Relaxed structures from a DFT study of SiHCl2 adsorbed on Si-terminated tetragonal MoSi2(112) precovered with 12.1 O per nm²

They can include metastable forms and reference structures, such as a clean host or a free molecule. Learned potentials proposed many of the starting structures, and made any amorphous part.

A slab (Cl2HMo24O15Si61), relaxed in rev-vdW-DF2 with the first 48 atoms held:
103
Lattice="12.8556 0 0 -3.222 9.6417 0 0 0 25" pbc="T T F"
Si 3.178 3.18 6
Si 9.606 3.18 6
Si -0.039 6.394 6
Si 6.389 6.394 6
Si 3.172 9.608 6
Si 9.6 9.608 6
Si 5.609 2.397 6.673
Si 12.036 2.397 6.673
Si 2.392 5.611 6.673
Si 8.82 5.611 6.673
Si -0.825 8.825 6.673
Si 5.603 8.825 6.673
Mo 1.581 1.583 7.321
Mo 8.009 1.583 7.321
Mo 4.793 4.797 7.321
Mo 11.22 4.797 7.321
Mo 1.576 8.011 7.321
Mo 8.004 8.011 7.321
Si 3.982 0.769 7.968
Si 10.41 0.769 7.968
Si 0.765 3.983 7.968
Si 7.193 3.983 7.968
Si 3.977 7.197 7.968
Si 10.404 7.197 7.968
Si 3.196 3.199 8.641
Si 9.624 3.199 8.641
Si -0.02 6.413 8.641
Si 6.407 6.413 8.641
Si 3.191 9.627 8.641
Si 9.619 9.627 8.641
Mo 5.597 2.385 9.289
Mo 12.024 2.385 9.289
Mo 2.38 5.599 9.289
Mo 8.808 5.599 9.289
Mo -0.836 8.813 9.289
Mo 5.591 8.813 9.289
Si 1.57 1.571 9.937
Si 7.997 1.571 9.937
Si 4.781 4.785 9.937
Si 11.209 4.785 9.937
Si 1.564 7.999 9.937
Si 7.992 7.999 9.937
Si 4 0.787 10.609
Si 10.428 0.787 10.609
Si 0.784 4.001 10.609
Si 7.212 4.001 10.609
Si 3.995 7.215 10.609
Si 10.423 7.215 10.609
Mo 3.201 3.195 11.189
Mo 9.615 3.198 11.211
Mo -0.021 6.424 11.186
Mo 6.4 6.414 11.188
Mo 3.186 9.622 11.229
Mo 9.615 9.624 11.206
Si 5.596 2.414 12.023
Si 12.013 2.384 12.02
Si 2.421 5.571 11.991
Si 8.792 5.634 12.003
Si 5.572 8.801 11.975
Si -0.843 8.812 12.117
Si 8.09 1.645 12.528
Si 1.682 1.676 12.528
Si -1.542 4.897 12.495
Si 4.869 4.909 12.521
Si 1.626 8.087 12.524
Si 8.114 8.063 12.555
Mo 0.827 3.985 13.094
Mo 7.2 4.022 13.103
Mo 10.398 0.727 13.193
Mo 4.031 0.791 13.198
Mo 3.945 7.243 13.197
Mo 10.412 7.207 13.158
Si 6.063 0.475 14.529
O 12.252 0.809 14.587
Si 10.065 2.704 14.586
Si 2.202 5.808 14.568
Si 5.778 8.751 14.595
O 9.065 4.03 14.719
O 0.494 5.487 14.713
O 3.954 2.622 14.835
O 5.645 7.044 14.787
Si -0.448 9.024 14.827
O 4.047 8.972 14.797
Si -0.032 2.414 14.905
Si 5.607 3.182 14.958
Si 2.413 3.333 15.024
Si 6.576 5.606 14.98
Si 9.464 5.733 15
Si -0.878 6.465 15.016
Si 9.705 8.908 14.988
O 11.382 3.019 15.534
O 6.319 1.753 15.558
O 7.993 6.123 15.732
O 0.051 7.69 15.698
O -1.755 9.504 15.715
O 2.793 4.79 15.757
O 1.278 2.514 15.953
O 5.747 4.512 15.975
O 10.809 5.777 16.033
Cl 6.33 8.916 17.009
Si 8.52 8.653 17.082
H 8.64 7.475 17.974
Cl 12.269 0.669 18.193

A slab (Mo24O15Si60), relaxed in rev-vdW-DF2 with the first 48 atoms held:
99
Lattice="12.8556 0 0 -3.222 9.6417 0 0 0 25" pbc="T T F"
Si 3.178 3.18 6
Si 9.606 3.18 6
Si -0.039 6.394 6
Si 6.389 6.394 6
Si 3.172 9.608 6
Si 9.6 9.608 6
Si 5.609 2.397 6.673
Si 12.036 2.397 6.673
Si 2.392 5.611 6.673
Si 8.82 5.611 6.673
Si -0.825 8.825 6.673
Si 5.603 8.825 6.673
Mo 1.581 1.583 7.321
Mo 8.009 1.583 7.321
Mo 4.793 4.797 7.321
Mo 11.22 4.797 7.321
Mo 1.576 8.011 7.321
Mo 8.004 8.011 7.321
Si 3.982 0.769 7.968
Si 10.41 0.769 7.968
Si 0.765 3.983 7.968
Si 7.193 3.983 7.968
Si 3.977 7.197 7.968
Si 10.404 7.197 7.968
Si 3.196 3.199 8.641
Si 9.624 3.199 8.641
Si -0.02 6.413 8.641
Si 6.407 6.413 8.641
Si 3.191 9.627 8.641
Si 9.619 9.627 8.641
Mo 5.597 2.385 9.289
Mo 12.024 2.385 9.289
Mo 2.38 5.599 9.289
Mo 8.808 5.599 9.289
Mo -0.836 8.813 9.289
Mo 5.591 8.813 9.289
Si 1.57 1.571 9.937
Si 7.997 1.571 9.937
Si 4.781 4.785 9.937
Si 11.209 4.785 9.937
Si 1.564 7.999 9.937
Si 7.992 7.999 9.937
Si 4 0.787 10.609
Si 10.428 0.787 10.609
Si 0.784 4.001 10.609
Si 7.212 4.001 10.609
Si 3.995 7.215 10.609
Si 10.423 7.215 10.609
Mo 3.199 3.193 11.188
Mo 9.614 3.188 11.213
Mo -0.022 6.422 11.194
Mo 6.39 6.414 11.191
Mo 3.188 9.621 11.242
Mo 9.615 9.622 11.224
Si 5.571 8.806 11.946
Si 5.59 2.428 12.001
Si 12.012 2.376 12.025
Si 2.42 5.557 11.985
Si 8.779 5.615 11.997
Si -0.818 8.803 12.118
Si 1.688 1.674 12.524
Si -1.537 4.865 12.494
Si 4.866 4.908 12.53
Si 8.093 8.045 12.528
Si 1.635 8.084 12.527
Si 8.087 1.642 12.553
Mo 0.822 3.981 13.108
Mo 7.194 4.024 13.113
Mo 10.409 7.182 13.129
Mo 10.408 0.725 13.212
Mo 4.052 0.805 13.204
Mo 3.939 7.246 13.215
Si 6.147 0.553 14.435
Si 5.737 8.718 14.441
Si 10.071 2.71 14.596
Si 2.207 5.808 14.553
Si -2.854 9.064 14.551
O 12.248 0.786 14.669
O 9.076 4.036 14.728
O 0.5 5.521 14.698
O 4.03 8.971 14.789
Si -0.038 2.446 14.941
O 3.952 2.642 14.852
O 5.648 7.063 14.882
Si 5.607 3.202 14.976
Si 2.408 3.349 15.043
Si 6.595 5.624 15.019
Si 9.474 5.742 15.019
Si -0.874 6.499 15.004
Si -0.22 9.108 14.955
O 6.33 1.772 15.554
O 11.369 2.997 15.585
O -1.684 9.545 15.615
O 8.018 6.133 15.746
O 0.077 7.693 15.744
O 2.788 4.811 15.766
O 1.275 2.532 15.987
O 5.761 4.521 16.001
O 10.836 5.787 16.02
